Relaxed surfaces of Ni7O36Al12Na10 (C2/m)

Miller indices refer to the conventional cell with roughly a = 4.9 Å, b = 8.5 Å, c = 31.5 Å, beta = 90.2°. A slab's termination, or an adsorbate's site, needn't be the most stable one. Unless it was free, the lattice is the bulk crystal's, which may come from another functional.

A (001) slab (12 Al, 10 Na, 7 Ni and 36 O atoms, net moment 2 μB), relaxed in r2SCAN with the first 45 atoms held:
65
Lattice="4.8611 0 0 2.4247 4.2133 0 0 0 46.654" pbc="T T F"
Na 0.931 1.153 12.827
Na 5.822 3.981 12.827
O 2.565 3.97 14.521
O 2.588 1.103 14.567
O 5.039 2.52 14.567
Ni 4.211 1.124 15.533
Al 1.79 2.504 15.537
Al 4.223 3.911 15.537
O 0.918 1.061 16.526
O 3.372 2.575 16.509
O 5.908 3.947 16.526
Ni 2.581 3.943 17.91
O 4.226 1.098 19.311
O 1.819 2.611 19.295
O 4.115 3.939 19.295
Al 0.948 1.168 20.283
Ni 3.387 2.549 20.287
Al 5.8 3.975 20.283
O 2.56 1.153 21.253
O 5.01 2.57 21.253
O 2.597 3.916 21.299
Na 1.806 2.52 22.993
Na 4.201 3.905 22.993
O 1.001 1.064 24.715
O 3.411 2.508 24.717
O 5.864 3.876 24.715
Al 2.627 1.084 25.702
Al 5.036 2.477 25.702
Ni 2.613 3.887 25.702
O 4.252 1.053 26.686
O 1.8 2.498 26.689
O 4.222 3.899 26.689
Na 0.993 1.041 28.41
Na 5.888 3.872 28.41
O 2.659 1.014 30.132
O 5.081 2.415 30.132
O 2.629 3.859 30.134
Ni 4.268 1.025 31.119
Al 1.845 2.435 31.119
Al 4.254 3.829 31.119
O 1.016 1.037 32.105
O 3.47 2.405 32.103
O 5.88 3.849 32.105
Na 2.682 1.01 33.827
Na 5.073 2.393 33.827
Na 1.748 2.611 7.665
O 0.921 1.18 9.13
O 3.348 2.608 9.139
O 5.809 4.001 9.133
Al 2.555 1.186 10.117
Al 4.957 2.595 10.118
Ni 2.549 4.002 10.117
O 4.185 1.163 11.107
O 1.732 2.611 11.099
O 4.159 4.011 11.104
O 4.287 0.999 35.547
O 1.877 2.364 35.55
O 4.304 3.763 35.554
Al 1.056 0.976 36.537
Ni 3.487 2.373 36.537
Al 5.94 3.78 36.536
O 2.69 0.982 37.524
O 5.088 2.374 37.52
O 2.687 3.767 37.515
Na 4.287 3.764 38.989

A (001) slab (12 Al, 10 Na, 7 Ni and 36 O atoms, net moment 2 μB), relaxed in r2SCAN with the first 44 atoms held:
65
Lattice="4.8611 0 0 2.4247 4.2133 0 0 0 45.2696" pbc="T T F"
Na 1.65 2.79 12.493
Na 4.045 4.175 12.493
O 0.845 1.334 14.215
O 3.255 2.778 14.217
O 5.708 4.147 14.215
Al 2.47 1.355 15.202
Al 4.879 2.748 15.202
Ni 2.457 4.158 15.201
O 4.096 1.324 16.186
O 1.644 2.769 16.188
O 4.066 4.169 16.188
Na 0.837 1.312 17.91
Na 5.732 4.142 17.91
O 2.502 1.284 19.632
O 4.925 2.685 19.632
O 2.473 4.13 19.634
Ni 4.112 1.296 20.619
Al 1.689 2.706 20.619
Al 4.098 4.099 20.619
O 0.86 1.307 21.605
O 3.314 2.675 21.603
O 5.724 4.12 21.605
Na 2.525 1.28 23.327
Na 4.917 2.663 23.327
O 1.721 2.636 25.049
O 4.143 4.036 25.049
O 4.128 1.268 25.051
Al 0.892 1.237 26.035
Ni 3.33 2.647 26.035
Al 5.769 4.057 26.035
O 2.518 1.258 27.022
O 4.94 2.659 27.022
O 2.533 4.027 27.02
Na 1.744 2.631 28.744
Na 4.135 4.014 28.744
O 0.937 1.174 30.466
O 3.346 2.619 30.468
O 5.801 3.987 30.466
Al 2.563 1.195 31.452
Al 4.972 2.588 31.452
Ni 2.549 3.998 31.453
O 4.187 1.165 32.437
O 1.736 2.609 32.439
O 4.159 4.01 32.439
Ni 2.482 4.115 7.652
O 4.131 1.263 8.682
O 1.657 2.805 8.753
O 4.028 4.176 8.753
Al 3.26 0.006 9.832
Al 5.654 1.391 9.832
Ni 3.255 2.777 9.783
O 2.412 1.389 10.733
O 4.879 2.816 10.733
O 4.835 0.045 10.824
Na 0.934 1.153 34.169
Na 5.821 3.979 34.169
O 2.583 1.13 35.881
O 5.018 2.538 35.881
O 2.563 3.974 35.864
Ni 4.199 1.145 36.884
Al 1.79 2.546 36.901
Al 4.186 3.931 36.901
O 0.921 1.139 37.774
O 3.405 2.518 37.792
O 5.839 3.983 37.774
